Relaxed structures from a DFT study of Cu on Hf's site in HfZrO4 (Pc); polar orthorhombic phase, Hf and Zr in alternate (001) planes

They can include metastable forms, forms that only their symmetry keeps from distorting, and reference structures, such as a clean host or a free molecule. Many lattices were held, and may come from another functional. Learned potentials proposed many of the starting structures, and made any amorphous part.

A supercell with the defect (1 Cu, 23 Hf, 96 O and 24 Zr atoms, net moment 1 μB), relaxed in HSE06:
144
Lattice="-5.2731 -10.1022 5.0861 -5.25 5.0511 -10.1482 5.2808 -5.0511 -10.1641" pbc="T T T"
Zr -0.131 -1.196 -17.769
O -1.465 -4.903 -16.489
O -1.408 0.185 -16.486
O -0.717 -2.212 -15.976
Hf -2.441 -6.225 -15.215
Hf 0.209 -3.884 -15.244
Hf -2.434 -1.181 -15.236
O -3.794 -5.22 -13.966
O -1.151 -4.889 -13.973
O -3.813 -0.182 -13.977
O -1.175 0.169 -13.966
O -4.538 -7.903 -13.43
O -1.892 -7.248 -13.444
O -4.543 -2.871 -13.418
O 0.73 -2.89 -13.421
O -1.906 -2.185 -13.438
Zr -2.778 -8.913 -12.673
Zr -5.406 -6.234 -12.676
Zr -0.105 -6.24 -12.711
Zr -2.76 -3.864 -12.68
Zr 2.495 -3.892 -12.721
Zr -0.129 -1.197 -12.69
Zr -2.763 1.175 -12.696
O -4.049 -10.269 -11.403
O -1.406 -9.919 -11.402
O -4.032 -5.229 -11.408
O 1.24 -5.232 -11.439
O -1.389 -4.873 -11.419
O 3.876 -4.862 -11.417
O -4.023 -0.185 -11.428
O -1.391 0.188 -11.408
O -3.35 -7.899 -10.876
O -5.983 -7.252 -10.877
O -0.708 -7.249 -10.887
O -3.337 -2.861 -10.866
O 1.921 -2.856 -10.877
O -5.971 -2.198 -10.862
O -0.709 -2.201 -10.895
O -3.342 2.201 -10.904
Hf -2.431 -6.233 -10.165
Hf 2.832 -6.226 -10.158
Hf 0.204 -3.864 -10.159
Hf -2.434 -1.172 -10.158
Hf -2.445 -11.275 -10.139
Hf -5.084 -8.923 -10.14
Hf 0.183 -8.926 -10.149
Hf -5.073 -3.873 -10.137
Hf -5.06 1.171 -10.145
O -3.821 -10.277 -8.879
O -1.188 -9.92 -8.877
O -3.809 -5.235 -8.891
O 1.443 -5.223 -8.908
O -6.434 -4.876 -8.863
O -1.191 -4.867 -8.894
O 4.085 -4.873 -8.896
O -3.816 -0.183 -8.924
O -6.46 0.194 -8.887
O -1.187 0.166 -8.876
O -1.919 -12.293 -8.352
O 0.698 -7.916 -8.352
O -1.923 -7.224 -8.356
O 3.333 -7.223 -8.355
O -1.911 -2.192 -8.377
O -4.54 2.212 -8.397
O -4.557 -7.912 -8.346
O -7.171 -7.233 -8.339
O -4.528 -2.869 -8.322
O 0.696 -2.866 -8.335
O -7.195 -2.188 -8.349
Zr -2.757 -3.876 -7.676
Zr -0.153 -11.293 -7.605
Zr -2.785 -8.91 -7.604
Zr 2.474 -8.917 -7.612
Zr -5.408 -6.232 -7.575
Zr -0.148 -6.238 -7.613
Zr -8.043 -3.868 -7.594
Zr 2.473 -3.86 -7.614
Zr -5.416 -1.156 -7.622
Zr -0.193 -1.181 -7.558
Zr -2.794 1.145 -7.56
O -4.195 -0.024 -6.465
O -4.044 -10.274 -6.325
O 1.191 -10.273 -6.332
O -1.426 -9.913 -6.322
O -9.305 -5.227 -6.303
O 1.208 -5.223 -6.346
O -4.04 -5.121 -6.321
O -6.689 -4.878 -6.3
O -1.439 -4.832 -6.327
O -1.399 0.201 -6.304
O -0.715 -12.292 -5.79
O -3.372 -7.868 -5.813
O 1.895 -7.895 -5.809
O -5.975 -7.238 -5.773
O -0.728 -7.232 -5.803
O -8.597 -2.846 -5.794
O 1.898 -2.845 -5.799
O -3.3 -2.642 -5.75
O -5.895 -2.204 -5.79
O -3.357 2.235 -5.797
O -0.75 -2.186 -5.731
Hf 0.181 -13.971 -5.069
Hf -2.456 -11.282 -5.064
Hf -5.084 -8.934 -5.053
Hf 0.175 -8.918 -5.072
Hf -2.45 -6.219 -5.063
Hf 0.181 -3.873 -5.063
Hf -7.726 -6.251 -5.036
Hf -5.134 -3.898 -5.005
Cu -2.21 -1.158 -4.817
O -3.755 -0.192 -3.881
O -3.824 -10.272 -3.805
O -1.187 -9.926 -3.802
O -9.085 -5.21 -3.791
O -3.827 -5.23 -3.807
O -6.463 -4.887 -3.785
O -1.197 -4.87 -3.807
O -1.163 0.151 -3.788
O -1.931 -12.281 -3.267
O -4.557 -7.926 -3.262
O -1.927 -7.236 -3.281
O 0.716 -2.882 -3.272
O -7.195 -7.242 -3.248
O -4.567 -2.906 -3.232
O -1.92 -2.175 -3.173
Zr -2.787 -8.925 -2.525
Zr -5.431 -6.263 -2.503
Zr -0.155 -6.239 -2.532
Zr -2.797 -3.879 -2.501
Zr -0.117 -1.205 -2.498
O -1.414 -4.882 -1.253
O -4.04 -10.289 -1.247
O -1.412 -9.916 -1.24
O -4.051 -5.234 -1.245
O -3.363 -7.904 -0.723
O -5.983 -7.239 -0.697
O -3.359 -2.861 -0.694
O -0.723 -2.202 -0.714
Hf -2.451 -11.28 0.017
Hf -5.091 -8.935 0.001
Hf -2.462 -6.231 0.014
O -3.819 -10.284 1.278
O -3.841 -5.234 1.276
O -4.584 -7.94 1.819
